Relaxed point defects in SiC (R3m)

Each is one defect in a periodic cell, named by the atoms that it adds and removes. Nearby atoms may have rearranged, and its site needn't be the most stable one. Unless it was free, the lattice is the bulk crystal's, which may come from another functional.

V in place of one Si atom (C272Si271V, charge -1, atomic moments summing to 1.7 μB), loosely relaxed in r2SCAN:
544
Lattice="-12.3111 0 0 -6.1555 -10.6617 0 -6.1555 3.5539 42.819" pbc="T T T"
C -16.926 -7.993 1.823
C -13.85 -7.993 1.829
C -10.77 -7.993 1.829
C -7.694 -7.993 1.824
C -15.389 -5.326 1.827
C -12.31 -5.328 1.829
C -9.232 -5.327 1.827
C -6.154 -5.328 1.825
C -13.848 -2.663 1.824
C -10.772 -2.663 1.824
C -7.693 -2.662 1.826
C -4.616 -2.662 1.827
C -12.31 0.004 1.827
C -9.231 0.005 1.824
C -6.155 0.002 1.829
C -3.078 0.005 1.824
Si -16.927 -9.77 2.461
Si -13.849 -9.771 2.465
Si -10.773 -9.771 2.465
Si -7.695 -9.77 2.462
Si -15.39 -7.104 2.465
Si -12.311 -7.106 2.465
Si -9.232 -7.104 2.465
Si -6.155 -7.108 2.459
Si -13.851 -4.439 2.464
Si -10.771 -4.44 2.464
Si -7.694 -4.44 2.467
Si -4.617 -4.44 2.469
Si -12.311 -1.775 2.461
Si -9.236 -1.773 2.458
Si -6.156 -1.775 2.47
Si -3.075 -1.773 2.458
C -6.156 -7.121 4.338
C -9.246 -1.767 4.336
C -3.067 -1.768 4.336
C -16.929 -9.773 4.351
C -13.85 -9.772 4.356
C -10.773 -9.772 4.356
C -7.694 -9.773 4.351
C -15.389 -7.105 4.355
C -12.312 -7.108 4.355
C -9.235 -7.105 4.355
C -13.849 -4.44 4.355
C -10.775 -4.441 4.355
C -7.696 -4.442 4.352
C -4.618 -4.441 4.354
C -12.312 -1.776 4.35
C -6.157 -1.778 4.356
Si -16.928 -7.996 4.982
Si -13.851 -7.995 4.985
Si -10.771 -7.995 4.985
Si -7.694 -7.996 4.982
Si -15.392 -5.325 4.988
Si -12.311 -5.33 4.986
Si -9.231 -5.326 4.987
Si -6.156 -5.343 4.982
Si -13.85 -2.661 4.983
Si -10.773 -2.661 4.983
Si -7.709 -2.658 4.982
Si -4.603 -2.657 4.984
Si -12.311 0.001 4.979
Si -9.236 0.003 4.983
Si -6.155 -0.004 4.988
Si -3.075 0.002 4.984
C -6.155 -5.45 6.828
C -7.801 -2.603 6.828
C -4.516 -2.605 6.829
C -16.923 -8.011 6.868
C -13.851 -7.996 6.871
C -10.774 -7.996 6.872
C -7.701 -8.011 6.868
C -15.388 -5.331 6.873
C -12.313 -5.333 6.872
C -9.238 -5.333 6.873
C -13.831 -2.662 6.869
C -10.792 -2.662 6.869
C -12.311 0.001 6.866
C -9.244 0.018 6.87
C -6.157 0.002 6.873
C -3.069 0.018 6.87
Si -18.467 -8.885 7.5
Si -15.392 -8.882 7.501
Si -12.311 -8.886 7.5
Si -9.23 -8.883 7.501
Si -16.932 -6.232 7.494
Si -13.853 -6.218 7.501
Si -10.772 -6.219 7.501
Si -7.689 -6.229 7.494
Si -12.311 -3.553 7.501
V -6.157 -3.552 7.506
Si -15.382 -3.541 7.493
Si -9.243 -3.543 7.492
Si -13.849 -0.885 7.499
Si -10.773 -0.885 7.499
Si -7.711 -0.883 7.493
Si -4.603 -0.885 7.494
C -18.467 -8.885 9.399
C -15.389 -8.885 9.4
C -12.311 -8.885 9.397
C -9.232 -8.884 9.4
C -16.928 -6.221 9.399
C -13.849 -6.219 9.399
C -10.772 -6.219 9.399
C -7.692 -6.22 9.398
C -12.31 -3.552 9.4
C -15.388 -3.549 9.397
C -9.233 -3.55 9.396
C -13.85 -0.887 9.398
C -10.772 -0.887 9.398
C -7.696 -0.888 9.398
C -4.614 -0.888 9.398
C -6.155 -3.552 9.538
Si -16.929 -7.993 10.017
Si -13.85 -7.997 10.016
Si -10.773 -7.997 10.016
Si -7.694 -7.992 10.017
Si -15.393 -5.327 10.013
Si -12.312 -5.33 10.018
Si -9.23 -5.328 10.012
Si -6.155 -5.321 10.033
Si -13.853 -2.667 10.018
Si -10.769 -2.667 10.018
Si -7.687 -2.669 10.035
Si -4.624 -2.67 10.034
Si -12.312 -0.001 10.017
Si -9.231 -0.002 10.018
Si -6.156 -0.005 10.014
Si -3.081 -0.002 10.018
C -16.927 -7.998 11.913
C -13.85 -7.997 11.91
C -10.772 -7.997 11.91
C -7.694 -7.998 11.913
C -15.389 -5.33 11.91
C -12.31 -5.331 11.912
C -9.232 -5.331 11.909
C -6.155 -5.344 11.934
C -13.848 -2.664 11.913
C -10.772 -2.665 11.913
C -7.705 -2.659 11.935
C -4.605 -2.659 11.934
C -12.31 0 11.912
C -9.234 0 11.914
C -6.155 -0.002 11.911
C -3.076 0 11.914
Si -18.467 -7.112 12.545
Si -15.39 -7.107 12.536
Si -12.311 -7.109 12.536
Si -9.233 -7.108 12.536
Si -16.929 -4.442 12.542
Si -13.852 -4.443 12.536
Si -10.771 -4.443 12.536
Si -7.694 -4.443 12.542
Si -15.387 -1.777 12.546
Si -12.311 -1.779 12.537
Si -9.236 -1.776 12.546
Si -6.156 -1.78 12.542
Si -13.851 0.888 12.537
Si -10.772 0.888 12.537
Si -7.694 0.887 12.536
Si -4.617 0.886 12.536
C -18.467 -7.113 14.444
C -15.39 -7.109 14.438
C -12.312 -7.109 14.436
C -9.234 -7.11 14.437
C -16.928 -4.444 14.444
C -13.851 -4.443 14.437
C -10.773 -4.443 14.438
C -7.696 -4.444 14.444
C -15.386 -1.776 14.445
C -12.312 -1.778 14.438
C -9.238 -1.776 14.445
C -6.156 -1.777 14.444
C -13.851 0.887 14.438
C -10.773 0.887 14.438
C -7.696 0.887 14.438
C -4.617 0.887 14.437
Si -16.928 -7.997 15.058
Si -13.851 -7.997 15.055
Si -10.772 -7.997 15.055
Si -7.694 -7.998 15.058
Si -15.389 -5.331 15.056
Si -12.311 -5.331 15.055
Si -9.233 -5.332 15.056
Si -6.156 -5.333 15.058
Si -13.849 -2.665 15.058
Si -10.773 -2.665 15.058
Si -7.695 -2.665 15.058
Si -4.616 -2.665 15.058
Si -12.311 0 15.056
Si -9.234 0 15.058
Si -6.156 0 15.057
Si -3.077 0 15.058
C -13.851 -7.997 16.949
C -10.773 -7.997 16.949
C -12.312 -5.332 16.949
C -12.312 -0.001 16.949
C -20.007 -7.998 16.951
C -16.928 -7.997 16.951
C -18.468 -5.332 16.952
C -15.389 -5.332 16.951
C -9.235 -5.332 16.951
C -16.929 -2.666 16.952
C -13.85 -2.667 16.951
C -10.774 -2.667 16.951
C -7.696 -2.666 16.952
C -15.39 0 16.951
C -9.235 0 16.951
C -6.157 0 16.951
Si -18.467 -8.885 17.576
Si -15.389 -8.885 17.576
Si -12.312 -8.884 17.575
Si -9.234 -8.885 17.576
Si -16.928 -6.22 17.576
Si -13.85 -6.22 17.575
Si -10.773 -6.22 17.575
Si -7.695 -6.22 17.576
Si -15.389 -3.554 17.576
Si -12.312 -3.554 17.577
Si -9.234 -3.554 17.576
Si -6.156 -3.554 17.577
Si -13.85 -0.889 17.576
Si -10.773 -0.889 17.576
Si -7.695 -0.888 17.576
Si -4.617 -0.888 17.576
C -18.467 -8.885 19.475
C -15.389 -8.885 19.475
C -12.312 -8.885 19.474
C -9.234 -8.885 19.475
C -16.928 -6.22 19.475
C -13.85 -6.22 19.474
C -10.773 -6.22 19.474
C -7.695 -6.22 19.475
C -15.389 -3.554 19.475
C -12.311 -3.554 19.475
C -9.234 -3.554 19.475
C -6.156 -3.554 19.476
C -13.85 -0.888 19.475
C -10.773 -0.889 19.475
C -7.695 -0.888 19.475
C -4.617 -0.888 19.475
Si -20.007 -7.997 20.094
Si -16.929 -7.997 20.094
Si -13.851 -7.997 20.094
Si -10.774 -7.997 20.094
Si -18.468 -5.332 20.094
Si -15.39 -5.332 20.094
Si -12.312 -5.332 20.094
Si -9.235 -5.332 20.094
Si -16.929 -2.666 20.094
Si -13.851 -2.666 20.094
Si -10.774 -2.666 20.094
Si -7.696 -2.666 20.094
Si -15.39 -0.001 20.094
Si -12.312 -0.001 20.094
Si -9.235 -0.001 20.094
Si -6.157 -0.001 20.094
C -20.006 -7.996 21.986
C -16.928 -7.996 21.986
C -13.85 -7.996 21.986
C -10.773 -7.996 21.986
C -18.467 -5.331 21.986
C -15.389 -5.331 21.986
C -12.311 -5.331 21.986
C -9.234 -5.331 21.986
C -16.928 -2.665 21.986
C -13.85 -2.665 21.986
C -10.772 -2.665 21.986
C -7.695 -2.665 21.986
C -15.389 0 21.986
C -12.311 0 21.986
C -9.234 0 21.985
C -6.156 0 21.985
Si -18.468 -7.109 22.614
Si -15.39 -7.109 22.613
Si -12.312 -7.109 22.613
Si -9.234 -7.109 22.613
Si -16.929 -4.443 22.613
Si -13.851 -4.443 22.613
Si -10.773 -4.443 22.613
Si -7.696 -4.443 22.613
Si -15.39 -1.778 22.613
Si -12.312 -1.778 22.613
Si -9.234 -1.778 22.614
Si -6.157 -1.777 22.614
Si -13.851 0.888 22.613
Si -10.773 0.888 22.613
Si -7.696 0.888 22.613
Si -4.618 0.888 22.613
C -18.468 -7.108 24.51
C -15.39 -7.108 24.51
C -12.312 -7.108 24.51
C -9.234 -7.108 24.51
C -16.929 -4.443 24.51
C -13.851 -4.443 24.51
C -10.773 -4.443 24.51
C -7.695 -4.443 24.51
C -15.39 -1.777 24.51
C -12.312 -1.777 24.51
C -9.234 -1.777 24.51
C -6.157 -1.777 24.51
C -13.851 0.888 24.51
C -10.773 0.888 24.51
C -7.695 0.888 24.51
C -4.618 0.888 24.51
Si -20.006 -7.996 25.132
Si -16.928 -7.996 25.132
Si -13.85 -7.996 25.132
Si -10.772 -7.996 25.132
Si -18.467 -5.33 25.132
Si -15.389 -5.33 25.132
Si -12.311 -5.33 25.132
Si -9.233 -5.33 25.132
Si -16.928 -2.665 25.132
Si -13.85 -2.665 25.132
Si -10.772 -2.665 25.132
Si -7.694 -2.665 25.132
Si -15.389 0.001 25.132
Si -12.311 0.001 25.132
Si -9.233 0.001 25.132
Si -6.156 0.001 25.132
C -20.006 -7.996 27.021
C -16.928 -7.996 27.021
C -13.85 -7.996 27.021
C -10.773 -7.996 27.021
C -18.467 -5.331 27.021
C -15.389 -5.331 27.021
C -12.311 -5.331 27.021
C -9.233 -5.331 27.021
C -16.928 -2.665 27.021
C -13.85 -2.665 27.021
C -10.773 -2.665 27.021
C -7.695 -2.665 27.021
C -15.389 0 27.021
C -12.311 0 27.021
C -9.233 0 27.021
C -6.156 0 27.021
Si -20.005 -6.218 27.651
Si -16.927 -6.218 27.651
Si -13.849 -6.218 27.651
Si -10.772 -6.218 27.651
Si -18.466 -3.553 27.651
Si -15.388 -3.553 27.651
Si -12.31 -3.553 27.651
Si -9.233 -3.553 27.651
Si -16.927 -0.887 27.651
Si -13.849 -0.887 27.651
Si -10.771 -0.887 27.651
Si -7.694 -0.887 27.651
Si -15.388 1.778 27.651
Si -12.31 1.778 27.651
Si -9.233 1.778 27.651
Si -6.155 1.778 27.651
C -20.004 -6.218 29.546
C -16.927 -6.218 29.546
C -13.849 -6.218 29.546
C -10.771 -6.218 29.546
C -18.466 -3.552 29.546
C -15.388 -3.552 29.546
C -12.31 -3.552 29.546
C -9.232 -3.552 29.546
C -16.927 -0.887 29.546
C -13.849 -0.887 29.546
C -10.771 -0.887 29.546
C -7.693 -0.887 29.546
C -15.388 1.779 29.546
C -12.31 1.779 29.546
C -9.232 1.779 29.546
C -6.155 1.779 29.546
Si -20.005 -7.995 30.17
Si -16.927 -7.995 30.17
Si -13.85 -7.995 30.17
Si -10.772 -7.995 30.17
Si -18.466 -5.33 30.17
Si -15.389 -5.33 30.17
Si -12.311 -5.33 30.17
Si -9.233 -5.33 30.17
Si -16.927 -2.664 30.17
Si -13.85 -2.664 30.17
Si -10.772 -2.664 30.17
Si -7.694 -2.664 30.17
Si -15.389 0.001 30.17
Si -12.311 0.001 30.17
Si -9.233 0.001 30.17
Si -6.155 0.001 30.17
C -20.005 -7.994 32.057
C -16.927 -7.994 32.057
C -13.849 -7.994 32.057
C -10.771 -7.994 32.057
C -18.466 -5.329 32.057
C -15.388 -5.329 32.057
C -12.311 -5.329 32.057
C -9.233 -5.329 32.057
C -16.927 -2.663 32.057
C -13.849 -2.663 32.057
C -10.772 -2.663 32.057
C -7.694 -2.663 32.057
C -15.388 0.002 32.057
C -12.311 0.002 32.057
C -9.233 0.002 32.057
C -6.155 0.002 32.057
Si -21.545 -7.106 32.69
Si -18.467 -7.106 32.69
Si -15.389 -7.106 32.69
Si -12.311 -7.106 32.69
Si -20.006 -4.441 32.69
Si -16.928 -4.441 32.69
Si -13.85 -4.441 32.69
Si -10.773 -4.441 32.69
Si -18.467 -1.775 32.69
Si -15.389 -1.775 32.69
Si -12.311 -1.775 32.69
Si -9.233 -1.776 32.69
Si -16.928 0.89 32.69
Si -13.85 0.89 32.69
Si -10.772 0.89 32.69
Si -7.695 0.89 32.69
C -21.544 -7.105 34.583
C -18.466 -7.106 34.583
C -15.389 -7.105 34.583
C -12.311 -7.105 34.582
C -20.005 -4.44 34.583
C -16.928 -4.44 34.583
C -13.85 -4.44 34.583
C -10.772 -4.44 34.582
C -18.467 -1.775 34.582
C -15.389 -1.775 34.582
C -12.311 -1.775 34.582
C -9.233 -1.775 34.582
C -16.928 0.891 34.583
C -13.85 0.891 34.582
C -10.772 0.891 34.583
C -7.695 0.891 34.582
Si -21.543 -5.328 35.209
Si -18.466 -5.328 35.209
Si -15.388 -5.328 35.209
Si -12.31 -5.327 35.209
Si -20.005 -2.662 35.209
Si -16.927 -2.662 35.209
Si -13.849 -2.662 35.209
Si -10.771 -2.662 35.209
Si -18.466 0.003 35.209
Si -15.388 0.003 35.209
Si -12.31 0.003 35.209
Si -9.233 0.003 35.209
Si -16.927 2.669 35.209
Si -13.849 2.669 35.209
Si -10.771 2.669 35.209
Si -7.694 2.669 35.209
C -21.543 -5.326 37.095
C -18.465 -5.326 37.094
C -15.388 -5.327 37.095
C -12.31 -5.327 37.094
C -20.004 -2.661 37.094
C -16.926 -2.661 37.094
C -13.848 -2.661 37.094
C -10.771 -2.661 37.094
C -18.465 0.004 37.094
C -15.387 0.004 37.094
C -12.31 0.004 37.094
C -9.232 0.004 37.094
C -16.926 2.67 37.094
C -13.848 2.67 37.094
C -10.771 2.669 37.095
C -7.693 2.67 37.094
Si -23.081 -6.214 37.729
Si -20.003 -6.214 37.729
Si -16.926 -6.214 37.729
Si -13.848 -6.214 37.729
Si -21.542 -3.548 37.729
Si -18.464 -3.549 37.729
Si -15.387 -3.548 37.729
Si -12.309 -3.549 37.729
Si -20.003 -0.884 37.729
Si -16.925 -0.883 37.729
Si -13.848 -0.883 37.729
Si -10.77 -0.883 37.729
Si -18.464 1.782 37.729
Si -15.386 1.782 37.729
Si -12.309 1.782 37.73
Si -9.231 1.782 37.729
C -23.081 -6.214 39.619
C -20.003 -6.214 39.619
C -16.926 -6.214 39.619
C -13.848 -6.214 39.62
C -21.542 -3.548 39.619
C -18.465 -3.549 39.62
C -15.387 -3.548 39.619
C -12.309 -3.549 39.619
C -20.003 -0.883 39.619
C -16.925 -0.883 39.619
C -13.848 -0.883 39.619
C -10.77 -0.883 39.619
C -18.464 1.782 39.619
C -15.386 1.782 39.62
C -12.309 1.783 39.62
C -9.231 1.783 39.62
Si -21.542 -5.326 40.248
Si -18.465 -5.326 40.249
Si -15.388 -5.326 40.248
Si -12.31 -5.326 40.248
Si -20.004 -2.661 40.249
Si -16.926 -2.661 40.249
Si -13.848 -2.66 40.248
Si -10.771 -2.66 40.248
Si -18.465 0.004 40.248
Si -15.387 0.004 40.248
Si -12.31 0.004 40.248
Si -9.232 0.005 40.249
Si -16.926 2.67 40.248
Si -13.849 2.67 40.249
Si -10.771 2.67 40.249
Si -7.693 2.67 40.248
C -21.542 -5.327 42.13
C -18.466 -5.327 42.133
C -15.388 -5.327 42.131
C -12.31 -5.327 42.132
C -20.005 -2.661 42.133
C -16.927 -2.662 42.133
C -13.849 -2.662 42.131
C -10.771 -2.662 42.131
C -18.465 0.003 42.13
C -15.388 0.004 42.132
C -12.31 0.004 42.131
C -9.232 0.004 42.132
C -16.926 2.669 42.132
C -13.848 2.67 42.132
C -10.771 2.669 42.132
C -7.693 2.669 42.132
Si -21.544 -7.104 42.762
Si -18.466 -7.105 42.765
Si -15.389 -7.104 42.763
Si -12.311 -7.105 42.763
Si -20.005 -4.439 42.764
Si -16.927 -4.439 42.764
Si -13.851 -4.44 42.762
Si -10.771 -4.44 42.762
Si -18.466 -1.774 42.764
Si -15.388 -1.774 42.763
Si -12.311 -1.774 42.763
Si -9.233 -1.773 42.764
Si -16.928 0.891 42.762
Si -13.849 0.892 42.764
Si -10.772 0.892 42.765
Si -7.693 0.891 42.762
